Relaxed structures: P63/mmc Zr(10-10) on Fm-3m Cu(100)

3 cells of Zr(10-10) on 8 of Cu(100), with [0001] along [011]; the film is strained by +4.0% and −1.8% in the plane and −1.2% along its normal. The learned potential PET-MAD placed the film on the substrate, for up to three pairs of terminations. DFT then relaxed up to 6 Å on each side of the interface, with the rest of the substrate held and the rest of the film rigid, and the same atoms of each slab alone.

The interface (Cu56Zr30), relaxed in r2SCAN+rVV10:
86
Lattice="5.0479 0 0 0 10.0957 0 0 0 38.4" pbc="T T F"
Cu 0 2.523 7.215
Cu 2.524 2.523 7.215
Cu 0 5.047 7.215
Cu 2.524 5.047 7.215
Cu 0 7.571 7.215
Cu 2.524 7.571 7.215
Cu 0 10.095 7.215
Cu 2.524 10.095 7.215
Cu 1.261 1.261 8.933
Cu 3.785 1.261 8.933
Cu 1.261 3.784 8.933
Cu 3.785 3.784 8.933
Cu 1.261 6.308 8.933
Cu 3.785 6.308 8.933
Cu 1.261 8.832 8.933
Cu 3.785 8.832 8.933
Cu 0.001 0.001 10.711
Cu 2.525 0.001 10.711
Cu 0.001 2.525 10.711
Cu 2.525 2.525 10.711
Cu 0.001 5.049 10.711
Cu 2.525 5.049 10.711
Cu 0.001 7.573 10.711
Cu 2.525 7.573 10.711
Cu 1.262 1.262 12.464
Cu 3.786 1.262 12.464
Cu 1.262 3.786 12.464
Cu 3.786 3.786 12.464
Cu 1.262 6.31 12.464
Cu 3.786 6.31 12.464
Cu 1.262 8.834 12.464
Cu 3.786 8.834 12.464
Cu 0.001 0.009 14.24
Cu 2.52 0.009 14.24
Cu 0.001 2.516 14.241
Cu 2.52 2.516 14.241
Cu 0.008 5.035 14.226
Cu 2.513 5.035 14.226
Cu 0.008 7.582 14.225
Cu 2.513 7.582 14.225
Cu 3.783 6.308 15.916
Cu 1.259 1.261 16.036
Cu 1.259 3.783 16.034
Cu 3.783 3.761 15.994
Cu 1.259 6.308 16.013
Cu 1.259 8.836 16.029
Cu 3.783 8.858 15.989
Cu 3.783 1.262 16.052
Cu 2.582 5.085 17.747
Cu 4.98 5.085 17.746
Cu 2.583 7.535 17.737
Cu 4.981 7.534 17.737
Cu 2.524 2.544 17.841
Cu 5.039 2.544 17.841
Cu 2.525 10.073 17.841
Cu 5.039 10.072 17.84
Zr 1.256 4.403 19.892
Zr 1.256 8.212 19.879
Zr 1.254 1.259 19.972
Zr 3.778 6.323 20.219
Zr 3.779 3.175 20.307
Zr 3.779 9.484 20.322
Zr 1.245 6.29 22.426
Zr 1.245 2.892 22.52
Zr 1.246 9.693 22.516
Zr 3.77 1.252 23.136
Zr 3.768 4.641 23.176
Zr 3.769 7.958 23.181
Zr 1.246 1.247 25.18
Zr 1.246 4.613 25.18
Zr 1.246 7.978 25.18
Zr 3.769 2.934 26.031
Zr 3.769 6.3 26.031
Zr 3.769 9.665 26.031
Zr 1.244 2.923 27.968
Zr 1.244 6.288 27.968
Zr 1.244 9.654 27.968
Zr 3.766 1.243 28.727
Zr 3.766 4.609 28.727
Zr 3.766 7.974 28.727
Zr 1.25 1.232 30.618
Zr 1.25 4.598 30.618
Zr 1.25 7.963 30.618
Zr 3.776 2.92 31.313
Zr 3.776 6.285 31.313
Zr 3.776 9.65 31.313

The strained slab of P63/mmc Zr(10-10) alone (Zr30), relaxed in r2SCAN+rVV10:
30
Lattice="5.0479 0 0 0 10.0957 0 0 0 25.6" pbc="T T F"
Zr 1.204 1.239 6.916
Zr 1.204 4.605 6.916
Zr 1.204 7.97 6.916
Zr 3.727 2.922 7.722
Zr 3.727 6.287 7.722
Zr 3.727 9.653 7.722
Zr 1.202 2.921 9.627
Zr 1.202 6.287 9.627
Zr 1.202 9.652 9.627
Zr 3.725 1.24 10.44
Zr 3.725 4.605 10.44
Zr 3.725 7.97 10.44
Zr 1.202 1.238 12.373
Zr 1.202 4.603 12.373
Zr 1.202 7.968 12.373
Zr 3.725 2.925 13.224
Zr 3.725 6.29 13.224
Zr 3.725 9.655 13.224
Zr 1.2 2.914 15.161
Zr 1.2 6.279 15.161
Zr 1.2 9.644 15.161
Zr 3.722 1.234 15.92
Zr 3.722 4.599 15.92
Zr 3.722 7.965 15.92
Zr 1.206 1.223 17.811
Zr 1.206 4.588 17.811
Zr 1.206 7.954 17.811
Zr 3.732 2.91 18.506
Zr 3.732 6.276 18.506
Zr 3.732 9.641 18.506
